Relaxed structures from a DFT study of interstitial F at the coincidence interface of Si-terminated NiSi2(111) with Ti-terminated TiN(111)

They can include metastable forms and reference structures, such as a clean host or a free molecule. Learned potentials proposed many of the starting structures, and made any amorphous part.

A periodic cell (FN36Ni35Si70Ti48), relaxed in r2SCAN with the first 45 atoms held:
190
Lattice="9.52 3.2978 0 -7.616 6.5957 0 0 0 25.4853" pbc="T T T"
N 3.16 1.16 19.832
N 0.298 1.735 19.925
N 5.089 3.35 19.925
N -3.524 4.99 19.925
N -2.553 2.259 19.969
N 7.909 2.808 19.999
N 2.236 3.923 19.963
N -0.642 4.45 19.999
N -6.387 5.575 19.963
N 4.115 6.116 19.999
N 1.256 6.656 20.042
N -1.602 7.174 19.963
Ti 4.713 1.685 20.968
Ti 1.928 2.243 20.968
Ti -4.779 6.147 20.968
Ti -0.06 0.109 21.111
Ti 3.859 4.474 21.111
Ti -1.936 5.493 21.111
Ti -0.968 2.774 21.222
Ti -3.791 3.374 21.222
Ti 6.621 3.927 21.222
Ti 0.981 4.978 21.207
Ti 2.846 7.258 21.207
Ti -0.061 7.733 21.207
Si 1.123 2.339 23.24
Si 5.199 2.334 23.24
Si -4.46 5.403 23.24
Si 2.999 5.609 23.225
Si -0.523 5.67 23.225
Si 1.291 8.69 23.225
Si -2.553 2.259 23.274
Ni 3.16 1.16 23.7
Ni -0.689 1.115 23.899
Ni -2.493 4.446 23.899
Ni 5.044 4.515 23.899
Ni 1.221 4.475 24.158
Ni 3.162 7.718 24.158
Ni -0.617 7.777 24.158
Si -0.659 3.339 24.746
Si 3.171 3.349 24.654
Si 6.956 3.378 24.746
Si -6.358 6.672 24.654
Si -2.567 6.651 24.654
Si 5.086 6.657 24.746
Si 1.256 6.656 24.872
Si 3.145 1.187 0.641
Si 5.043 4.494 0.75
Si -0.67 1.184 0.75
Si -2.563 4.488 0.751
Si 1.235 4.495 0.903
Si -0.663 7.786 0.9
Si 3.131 7.79 0.9
Ni 3.177 3.365 1.54
Ni -6.375 6.739 1.547
Ni -0.696 3.368 1.593
Ni 6.94 3.429 1.587
Ni -2.611 6.675 1.551
Ni 5.071 6.686 1.585
Ni 1.232 6.694 1.696
Si 1.247 2.319 2.342
Si 5.051 2.285 2.343
Si -4.499 5.601 2.341
Si 3.157 5.579 2.346
Si -2.583 2.303 2.39
Si -0.695 5.586 2.357
Si 1.237 8.921 2.35
Si -0.701 3.417 3.915
Si 3.154 3.41 3.88
Si 6.93 3.444 3.911
Si -2.613 6.714 3.891
Si 5.026 6.726 3.907
Si -6.394 6.762 3.887
Si 1.214 6.726 3.964
Ni -2.614 2.339 4.722
Ni 5.057 2.313 4.673
Ni 1.234 2.377 4.671
Ni -4.534 5.63 4.669
Ni -0.704 5.621 4.676
Ni 3.125 5.612 4.656
Ni 1.224 8.946 4.662
Si 3.125 1.245 5.447
Si -0.672 1.253 5.408
Si -2.62 4.559 5.443
Si 4.999 4.516 5.46
Si 1.215 4.56 5.49
Si -0.668 7.825 5.47
Si 3.103 7.816 5.461
Si 5.01 2.349 7.02
Si -2.643 2.374 7.024
Si 1.235 2.386 7.02
Si 3.081 5.644 7.003
Si -4.539 5.687 7.021
Si -0.705 5.678 7.018
Si 1.224 8.961 7.002
Ni -0.687 1.273 7.674
Ni 3.116 1.281 7.724
Ni -2.619 4.612 7.727
Ni 1.204 4.607 7.828
Ni 4.938 4.56 7.764
Ni -0.664 7.844 7.788
Ni 3.076 7.837 7.771
Si 6.891 3.49 8.417
Si -0.704 3.46 8.458
Si 4.998 6.789 8.516
Si -6.366 6.792 8.587
Si 3.053 3.377 8.742
Si -2.656 6.843 8.681
Si 1.217 6.781 8.7
Si -0.791 1.319 9.978
Si -2.583 4.617 9.985
Si 4.859 4.581 10.096
Si -0.685 7.905 10.126
Si 3.091 7.907 10.147
Si 1.188 4.588 10.187
Ni 6.812 3.58 10.63
Ni -0.774 3.491 10.701
Ni -6.648 6.801 10.794
Ni 5.028 6.774 10.77
Ni -2.462 6.867 11.033
Ni 1.197 6.802 11.082
Ni 2.961 3.491 11.158
Si -2.597 2.365 11.637
Si 0.905 9.109 11.611
Si 3.048 1.085 11.72
Si 0.855 2.313 11.661
Si 5.082 2.649 11.67
Si -0.677 5.582 11.664
Si 3.164 5.724 11.686
Si -3.771 5.26 11.915
F 3.216 8.753 12.862
Ti -0.938 2.847 13.707
Ti 6.68 3.86 13.656
Ti 0.974 5.014 13.704
Ti 0.007 7.686 13.736
Ti -0.014 0.1 13.793
Ti -3.842 3.355 13.754
Ti 3.805 4.407 13.81
Ti 2.787 7.091 13.827
Ti 4.75 1.648 13.877
Ti 1.936 2.258 13.876
Ti -1.922 5.567 13.861
Ti -4.746 6.15 13.948
N -1.294 1.179 14.913
N 6.367 2.24 14.934
N -2.24 3.894 14.94
N 5.403 4.976 14.911
N 1.553 0.631 15.025
N 3.518 2.792 15.011
N 0.625 3.371 14.962
N -5.111 4.431 14.977
N 2.534 5.507 15.007
N -0.296 6.078 14.981
N 1.555 8.3 14.951
N -3.167 6.63 15.063
Ti -2.545 2.241 16.135
Ti 3.172 1.158 16.227
Ti 0.282 1.713 16.186
Ti 7.913 2.8 16.165
Ti 5.094 3.357 16.18
Ti 2.218 3.911 16.197
Ti -0.637 4.441 16.18
Ti -3.495 4.981 16.223
Ti -6.376 5.539 16.206
Ti 4.131 6.093 16.198
Ti 1.26 6.636 16.216
Ti -1.584 7.192 16.201
N -0.039 0.052 17.456
N 4.775 1.712 17.456
N 1.875 2.263 17.453
N -0.976 2.804 17.459
N -3.814 3.339 17.466
N 6.66 3.91 17.457
N 3.808 4.465 17.461
N 0.945 5.005 17.475
N -1.89 5.534 17.468
N -4.779 6.081 17.46
N 2.837 7.195 17.474
N 0.002 7.748 17.469
Ti 1.555 0.601 18.687
Ti -1.285 1.155 18.74
Ti 6.366 2.258 18.734
Ti 3.483 2.822 18.688
Ti 0.608 3.379 18.735
Ti -2.232 3.901 18.744
Ti -5.107 4.429 18.742
Ti 5.381 5.009 18.741
Ti -3.17 6.642 18.692
Ti 2.521 5.562 18.773
Ti -0.318 6.105 18.77
Ti 1.569 8.295 18.772

A periodic cell (FN36Ni35Si70Ti48), relaxed in r2SCAN with the first 45 atoms held:
190
Lattice="9.52 3.2978 0 -7.616 6.5957 0 0 0 25.4853" pbc="T T T"
N 3.16 1.16 19.832
N 0.298 1.735 19.925
N 5.089 3.35 19.925
N -3.524 4.99 19.925
N -2.553 2.259 19.969
N 7.909 2.808 19.999
N 2.236 3.923 19.963
N -0.642 4.45 19.999
N -6.387 5.575 19.963
N 4.115 6.116 19.999
N 1.256 6.656 20.042
N -1.602 7.174 19.963
Ti 4.713 1.685 20.968
Ti 1.928 2.243 20.968
Ti -4.779 6.147 20.968
Ti -0.06 0.109 21.111
Ti 3.859 4.474 21.111
Ti -1.936 5.493 21.111
Ti -0.968 2.774 21.222
Ti -3.791 3.374 21.222
Ti 6.621 3.927 21.222
Ti 0.981 4.978 21.207
Ti 2.846 7.258 21.207
Ti -0.061 7.733 21.207
Si 1.123 2.339 23.24
Si 5.199 2.334 23.24
Si -4.46 5.403 23.24
Si 2.999 5.609 23.225
Si -0.523 5.67 23.225
Si 1.291 8.69 23.225
Si -2.553 2.259 23.274
Ni 3.16 1.16 23.7
Ni -0.689 1.115 23.899
Ni -2.493 4.446 23.899
Ni 5.044 4.515 23.899
Ni 1.221 4.475 24.158
Ni 3.162 7.718 24.158
Ni -0.617 7.777 24.158
Si -0.659 3.339 24.746
Si 3.171 3.349 24.654
Si 6.956 3.378 24.746
Si -6.358 6.672 24.654
Si -2.567 6.651 24.654
Si 5.086 6.657 24.746
Si 1.256 6.656 24.872
Si 3.098 1.206 0.643
Si 4.989 4.515 0.749
Si -0.721 1.205 0.753
Si -2.615 4.511 0.752
Si 1.172 4.521 0.906
Si -0.719 7.812 0.897
Si 3.07 7.814 0.902
Ni 3.112 3.39 1.534
Ni -6.433 6.76 1.549
Ni -0.761 3.393 1.595
Ni 6.876 3.457 1.585
Ni -2.666 6.706 1.551
Ni 5.003 6.714 1.584
Ni 1.163 6.722 1.706
Si 1.177 2.346 2.334
Si 4.979 2.319 2.341
Si -4.56 5.631 2.336
Si 3.086 5.603 2.344
Si -2.659 2.335 2.393
Si -0.767 5.614 2.367
Si 1.164 8.955 2.352
Si -0.83 3.464 3.918
Si 3.03 3.456 3.871
Si 6.807 3.5 3.912
Si -6.503 6.807 3.889
Si -2.72 6.769 3.894
Si 4.904 6.773 3.905
Si 1.083 6.779 3.975
Ni -2.755 2.396 4.727
Ni 1.102 2.422 4.657
Ni 4.924 2.379 4.672
Ni -4.633 5.683 4.664
Ni -0.836 5.662 4.697
Ni 2.992 5.652 4.657
Ni 1.098 9.016 4.666
Si -0.814 1.33 5.412
Si 2.989 1.302 5.433
Si 2.982 7.871 5.407
Si -2.756 4.605 5.49
Si 1.073 4.601 5.495
Si 4.862 4.576 5.484
Si -0.811 7.882 5.454
Si 4.814 2.428 7.028
Si -2.845 2.464 7.04
Si 1.031 2.466 7.009
Si -0.916 5.735 7.043
Si 2.894 5.695 7.001
Si -4.697 5.758 7.016
Si 1.032 9.068 6.992
Ni -0.907 1.405 7.682
Ni 2.909 1.357 7.701
Ni 2.9 7.909 7.679
Ni 0.998 4.649 7.843
Ni 4.744 4.642 7.807
Ni -2.821 4.672 7.812
Ni -0.866 7.929 7.758
Si 6.709 3.567 8.423
Si -6.603 6.88 8.492
Si -0.938 3.586 8.584
Si 0.986 6.834 8.583
Si 4.795 6.873 8.566
Si -2.884 6.906 8.684
Si 2.856 3.432 8.756
Si 2.788 7.962 9.92
Si -1.026 1.477 9.996
Si 4.632 4.652 10.138
Si -0.899 8.009 10.091
Si 0.961 4.641 10.204
Si -2.938 4.775 10.196
Ni 6.638 3.667 10.638
Ni 0.693 0.266 10.696
Ni 4.672 6.853 10.845
Ni -1.01 3.654 10.872
Ni 1.008 6.902 10.932
Ni -2.726 7.043 10.962
Ni 2.744 3.501 11.187
Si 6.71 5.703 11.639
Si -0.857 5.872 11.626
Si 2.832 1.063 11.732
Si 0.679 2.348 11.706
Si 4.912 2.726 11.664
Si 2.855 5.715 11.674
Si 0.747 9.163 11.654
Si -5.769 5.445 11.887
F -3.382 4.987 12.864
Ti 6.682 3.828 13.642
Ti 0.074 0.053 13.73
Ti 1.006 4.996 13.664
Ti -0.928 2.791 13.774
Ti 3.801 4.416 13.784
Ti 5.676 6.564 13.806
Ti 2.892 7.177 13.797
Ti 0.054 7.674 13.756
Ti 4.743 1.65 13.86
Ti 1.927 2.288 13.882
Ti -1.825 5.559 13.909
Ti -4.732 6.135 13.937
N -1.263 1.134 14.89
N 6.381 2.217 14.918
N 5.414 4.94 14.938
N 1.599 8.293 14.936
N 1.584 0.621 15.014
N 3.526 2.795 15.002
N 0.632 3.37 14.974
N -2.223 3.865 14.957
N -5.067 4.436 15.005
N 2.546 5.522 14.981
N -0.253 6.079 15.008
N -3.125 6.62 15.046
Ti 7.942 2.802 16.141
Ti 3.187 1.15 16.216
Ti 0.309 1.689 16.175
Ti -2.528 2.22 16.173
Ti 5.11 3.351 16.165
Ti 2.226 3.894 16.198
Ti -0.605 4.434 16.203
Ti -3.468 4.965 16.221
Ti -6.362 5.539 16.206
Ti 4.139 6.083 16.196
Ti 1.28 6.638 16.195
Ti -1.554 7.201 16.216
N 1.888 2.261 17.45
N -0.027 0.045 17.455
N 4.781 1.704 17.454
N -0.962 2.793 17.463
N -3.802 3.33 17.471
N 6.672 3.892 17.459
N 3.817 4.459 17.458
N 0.965 5.008 17.476
N -1.878 5.533 17.473
N -4.767 6.079 17.457
N 2.854 7.193 17.474
N 0.019 7.745 17.468
Ti 1.563 0.603 18.684
Ti -1.277 1.149 18.736
Ti 6.37 2.254 18.732
Ti 3.491 2.819 18.686
Ti 0.611 3.377 18.736
Ti -5.097 4.426 18.741
Ti 5.387 5.003 18.745
Ti -3.166 6.639 18.692
Ti -2.226 3.898 18.753
Ti 2.526 5.562 18.769
Ti -0.312 6.102 18.774
Ti 1.575 8.293 18.766

A periodic cell (FN36Ni35Si70Ti48), relaxed in r2SCAN with the first 45 atoms held:
190
Lattice="9.52 3.2978 0 -7.616 6.5957 0 0 0 25.4853" pbc="T T T"
N 3.16 1.16 19.832
N 0.298 1.735 19.925
N 5.089 3.35 19.925
N -3.524 4.99 19.925
N -2.553 2.259 19.969
N 7.909 2.808 19.999
N 2.236 3.923 19.963
N -0.642 4.45 19.999
N -6.387 5.575 19.963
N 4.115 6.116 19.999
N 1.256 6.656 20.042
N -1.602 7.174 19.963
Ti 4.713 1.685 20.968
Ti 1.928 2.243 20.968
Ti -4.779 6.147 20.968
Ti -0.06 0.109 21.111
Ti 3.859 4.474 21.111
Ti -1.936 5.493 21.111
Ti -0.968 2.774 21.222
Ti -3.791 3.374 21.222
Ti 6.621 3.927 21.222
Ti 0.981 4.978 21.207
Ti 2.846 7.258 21.207
Ti -0.061 7.733 21.207
Si 1.123 2.339 23.24
Si 5.199 2.334 23.24
Si -4.46 5.403 23.24
Si 2.999 5.609 23.225
Si -0.523 5.67 23.225
Si 1.291 8.69 23.225
Si -2.553 2.259 23.274
Ni 3.16 1.16 23.7
Ni -0.689 1.115 23.899
Ni -2.493 4.446 23.899
Ni 5.044 4.515 23.899
Ni 1.221 4.475 24.158
Ni 3.162 7.718 24.158
Ni -0.617 7.777 24.158
Si -0.659 3.339 24.746
Si 3.171 3.349 24.654
Si 6.956 3.378 24.746
Si -6.358 6.672 24.654
Si -2.567 6.651 24.654
Si 5.086 6.657 24.746
Si 1.256 6.656 24.872
Si 3.162 1.168 0.643
Si -0.651 1.162 0.75
Si 5.061 4.474 0.75
Si -2.542 4.466 0.75
Si 1.259 4.474 0.903
Si -0.64 7.764 0.902
Si 3.158 7.763 0.902
Ni 3.198 3.343 1.547
Ni -2.589 6.648 1.545
Ni -6.353 6.71 1.544
Ni -0.669 3.344 1.589
Ni 6.96 3.406 1.591
Ni 5.101 6.657 1.593
Ni 1.261 6.67 1.699
Si 1.272 2.285 2.342
Si 5.075 2.251 2.341
Si -4.472 5.572 2.341
Si -2.546 2.273 2.403
Si -0.667 5.558 2.352
Si 3.186 5.553 2.356
Si 1.261 8.895 2.355
Si -0.647 3.369 3.914
Si 3.194 3.362 3.886
Si 6.968 3.396 3.916
Si -6.355 6.706 3.885
Si -2.57 6.659 3.884
Si 5.086 6.671 3.918
Si 1.264 6.682 3.967
Ni 5.094 2.247 4.67
Ni -2.539 2.285 4.745
Ni 1.279 2.311 4.671
Ni -4.486 5.573 4.667
Ni -0.653 5.573 4.666
Ni 3.18 5.568 4.675
Ni 1.258 8.902 4.671
Si 5.067 4.45 5.441
Si -2.563 4.509 5.447
Si -0.607 1.194 5.463
Si 3.168 1.181 5.456
Si 1.264 4.494 5.47
Si -0.625 7.766 5.474
Si 3.145 7.777 5.466
Si -2.532 2.295 7.046
Si 1.302 2.298 7.02
Si 5.077 2.255 7.018
Si -4.474 5.613 7.013
Si -0.64 5.599 7.007
Si 3.162 5.574 7.013
Si 1.273 8.895 7.012
Ni 3.178 1.192 7.741
Ni 5.048 4.457 7.728
Ni -2.543 4.551 7.738
Ni -0.582 1.179 7.767
Ni 1.276 4.508 7.794
Ni -0.612 7.757 7.801
Ni 3.124 7.794 7.785
Si 5.072 6.699 8.411
Si -0.643 3.393 8.472
Si 6.983 3.392 8.457
Si 1.272 6.678 8.642
Si 3.159 3.312 8.675
Si -6.249 6.719 8.711
Si -2.599 6.768 8.711
Si 5.04 4.477 10.038
Si -2.549 4.576 10.046
Si -0.57 1.18 10.085
Si 1.277 4.497 10.135
Si 3.143 7.809 10.136
Si -0.618 7.773 10.155
Ni 5.054 6.69 10.62
Ni -0.718 3.411 10.708
Ni 7.017 3.432 10.677
Ni 3.141 3.454 11.021
Ni 1.291 6.634 11.015
Ni -6.319 6.638 11.081
Ni -2.448 6.741 11.085
Si -2.675 2.384 11.504
Si 1.075 2.403 11.581
Si 1.261 8.809 11.601
Si 5.238 2.592 11.687
Si -4.263 5.329 11.665
Si -0.613 5.515 11.66
Si 3.293 5.655 11.676
Si 3.204 1.205 11.765
F -1.107 1.147 12.719
Ti -0.934 2.859 13.715
Ti 6.675 3.876 13.727
Ti 0.956 5.033 13.732
Ti 5.641 6.655 13.667
Ti -0.007 7.716 13.703
Ti 3.802 4.422 13.827
Ti -1.94 5.57 13.815
Ti 2.792 7.21 13.754
Ti 0.004 0.037 13.866
Ti 4.745 1.677 13.895
Ti 1.927 2.259 13.891
Ti -4.819 6.141 13.89
N -2.252 3.897 14.894
N 5.396 5 14.905
N 1.55 0.632 15.032
N -1.287 1.171 15.047
N 6.361 2.254 14.961
N 3.504 2.802 15.016
N 0.615 3.385 14.959
N -5.119 4.442 14.953
N 2.532 5.568 14.957
N -0.322 6.089 14.959
N -3.208 6.624 15.008
N 1.545 8.289 14.98
Ti 3.165 1.159 16.218
Ti 0.299 1.725 16.215
Ti -2.572 2.272 16.163
Ti 7.904 2.785 16.204
Ti 5.08 3.37 16.195
Ti 2.212 3.922 16.192
Ti -0.648 4.446 16.178
Ti -3.509 4.981 16.175
Ti -6.369 5.547 16.214
Ti 4.113 6.112 16.165
Ti 1.251 6.645 16.193
Ti -1.591 7.192 16.187
N -0.037 0.052 17.467
N 4.77 1.712 17.451
N 1.88 2.276 17.458
N -0.98 2.814 17.465
N -3.823 3.349 17.46
N 6.654 3.916 17.465
N 3.802 4.481 17.456
N 0.939 5.013 17.466
N -1.907 5.536 17.452
N -4.779 6.084 17.452
N 2.83 7.199 17.467
N -0.01 7.741 17.472
Ti 1.556 0.603 18.694
Ti -1.286 1.158 18.743
Ti 6.361 2.258 18.739
Ti 3.48 2.825 18.686
Ti 0.605 3.387 18.74
Ti -2.231 3.907 18.746
Ti -5.103 4.428 18.733
Ti 5.378 5.01 18.744
Ti -3.175 6.641 18.685
Ti 2.52 5.565 18.767
Ti -0.322 6.108 18.765
Ti 1.567 8.294 18.775

A periodic cell (FN36Ni35Si70Ti48), relaxed in r2SCAN with the first 45 atoms held:
190
Lattice="9.52 3.2978 0 -7.616 6.5957 0 0 0 25.4853" pbc="T T T"
N 3.16 1.16 19.832
N 0.298 1.735 19.925
N 5.089 3.35 19.925
N -3.524 4.99 19.925
N -2.553 2.259 19.969
N 7.909 2.808 19.999
N 2.236 3.923 19.963
N -0.642 4.45 19.999
N -6.387 5.575 19.963
N 4.115 6.116 19.999
N 1.256 6.656 20.042
N -1.602 7.174 19.963
Ti 4.713 1.685 20.968
Ti 1.928 2.243 20.968
Ti -4.779 6.147 20.968
Ti -0.06 0.109 21.111
Ti 3.859 4.474 21.111
Ti -1.936 5.493 21.111
Ti -0.968 2.774 21.222
Ti -3.791 3.374 21.222
Ti 6.621 3.927 21.222
Ti 0.981 4.978 21.207
Ti 2.846 7.258 21.207
Ti -0.061 7.733 21.207
Si 1.123 2.339 23.24
Si 5.199 2.334 23.24
Si -4.46 5.403 23.24
Si 2.999 5.609 23.225
Si -0.523 5.67 23.225
Si 1.291 8.69 23.225
Si -2.553 2.259 23.274
Ni 3.16 1.16 23.7
Ni -0.689 1.115 23.899
Ni -2.493 4.446 23.899
Ni 5.044 4.515 23.899
Ni 1.221 4.475 24.158
Ni 3.162 7.718 24.158
Ni -0.617 7.777 24.158
Si -0.659 3.339 24.746
Si 3.171 3.349 24.654
Si 6.956 3.378 24.746
Si -6.358 6.672 24.654
Si -2.567 6.651 24.654
Si 5.086 6.657 24.746
Si 1.256 6.656 24.872
Si 3.134 1.135 0.634
Si -0.681 1.121 0.745
Si -2.573 4.426 0.744
Si 5.028 4.432 0.746
Si 1.218 4.432 0.895
Si -0.676 7.715 0.894
Si 3.125 7.716 0.9
Ni 3.15 3.299 1.536
Ni -2.627 6.602 1.537
Ni -6.383 6.666 1.527
Ni -0.711 3.293 1.579
Ni 6.923 3.347 1.578
Ni 5.068 6.608 1.589
Ni 1.218 6.619 1.694
Si 1.222 2.23 2.331
Si 5.024 2.202 2.315
Si -4.515 5.518 2.326
Si -0.712 5.5 2.336
Si 3.143 5.499 2.343
Si 1.228 8.845 2.333
Si 6.931 5.503 2.385
Si -0.733 3.267 3.898
Si 3.101 3.276 3.871
Si 6.9 3.284 3.893
Si -6.418 6.619 3.86
Si -2.65 6.569 3.87
Si 5.021 6.572 3.905
Si 1.191 6.58 3.955
Ni 4.991 2.16 4.632
Ni -4.563 5.475 4.648
Ni -0.743 5.465 4.644
Ni 1.211 8.805 4.64
Ni 1.178 2.21 4.656
Ni 6.904 5.444 4.718
Ni 3.107 5.475 4.656
Si 3.065 1.08 5.429
Si 4.977 4.344 5.431
Si -2.653 4.372 5.393
Si 1.182 4.391 5.44
Si -0.708 7.679 5.363
Si -0.694 1.072 5.476
Si 3.076 7.668 5.46
Si 4.927 2.128 6.973
Si 1.156 2.157 7.007
Si -0.77 5.449 6.97
Si 3.054 5.443 6.992
Si 6.873 5.412 7.021
Si -4.586 5.466 6.991
Si 1.205 8.756 6.977
Ni -0.718 7.654 7.615
Ni 3.023 1.055 7.71
Ni -2.679 4.336 7.657
Ni 4.911 4.317 7.718
Ni 1.155 4.382 7.743
Ni -0.716 1.002 7.81
Ni 3.046 7.64 7.787
Si -0.756 3.251 8.44
Si 6.83 3.227 8.48
Si -2.702 6.549 8.477
Si 4.962 6.548 8.489
Si 1.16 6.536 8.579
Si 2.974 3.164 8.693
Si -6.36 6.539 8.761
Si -0.762 7.575 9.836
Si -2.652 4.233 10.004
Si 4.867 4.325 9.963
Si -0.707 0.869 10.141
Si 1.059 4.357 10.119
Si 3.056 7.63 10.145
Ni -0.815 3.077 10.639
Ni 6.805 3.217 10.745
Ni -2.586 6.37 10.684
Ni 4.913 6.44 10.743
Ni 1.132 6.606 10.881
Ni 2.882 3.261 11.028
Ni -6.422 6.367 11.202
Si 6.854 5.445 11.633
Si 2.987 5.477 11.64
Si 0.867 2.027 11.661
Si -4.254 5.15 11.685
Si -4.297 7.652 11.722
Si 1.004 8.74 11.768
Si 4.895 3.157 12.004
Si -1.431 7.734 12.008
F -0.588 4.59 12.661
Ti -0.941 2.777 13.687
Ti -3.856 3.363 13.728
Ti 1.06 5.047 13.744
Ti -1.978 5.643 13.725
Ti 2.823 7.253 13.694
Ti 0.022 0.096 13.829
Ti 6.671 3.873 13.759
Ti 1.965 2.281 13.856
Ti 3.784 4.464 13.87
Ti -4.801 6.144 13.883
Ti 4.744 1.716 13.976
Ti 0.045 7.765 13.951
N 0.632 3.392 14.926
N -2.236 3.912 14.86
N -0.32 6.075 14.936
N 1.573 0.654 15.016
N -1.272 1.179 14.952
N -5.105 4.457 14.962
N 5.404 5.01 14.952
N 2.533 5.611 15.007
N -3.191 6.639 15.028
N 1.627 8.342 15.026
N 6.365 2.271 15.053
N 3.499 2.84 15.07
Ti -0.648 4.468 16.131
Ti 3.164 1.162 16.226
Ti 0.302 1.738 16.189
Ti -2.539 2.276 16.161
Ti 7.932 2.843 16.213
Ti 5.097 3.383 16.237
Ti 2.213 3.93 16.217
Ti -3.488 4.993 16.174
Ti -6.353 5.567 16.214
Ti 4.118 6.132 16.177
Ti 1.268 6.67 16.229
Ti -1.584 7.19 16.238
N -0.022 0.07 17.472
N 4.77 1.72 17.471
N 1.879 2.283 17.458
N -0.968 2.82 17.456
N -3.808 3.358 17.459
N 6.665 3.933 17.481
N 3.802 4.495 17.472
N 0.937 5.02 17.468
N -1.896 5.534 17.458
N -4.765 6.091 17.458
N 2.842 7.215 17.48
N 0 7.753 17.487
Ti 1.559 0.613 18.692
Ti -1.283 1.161 18.749
Ti 6.367 2.26 18.748
Ti 3.479 2.831 18.694
Ti 0.604 3.388 18.735
Ti -2.226 3.912 18.738
Ti -5.098 4.435 18.736
Ti -3.17 6.644 18.688
Ti 5.384 5.019 18.751
Ti 2.523 5.57 18.774
Ti -0.318 6.104 18.777
Ti 1.571 8.297 18.778
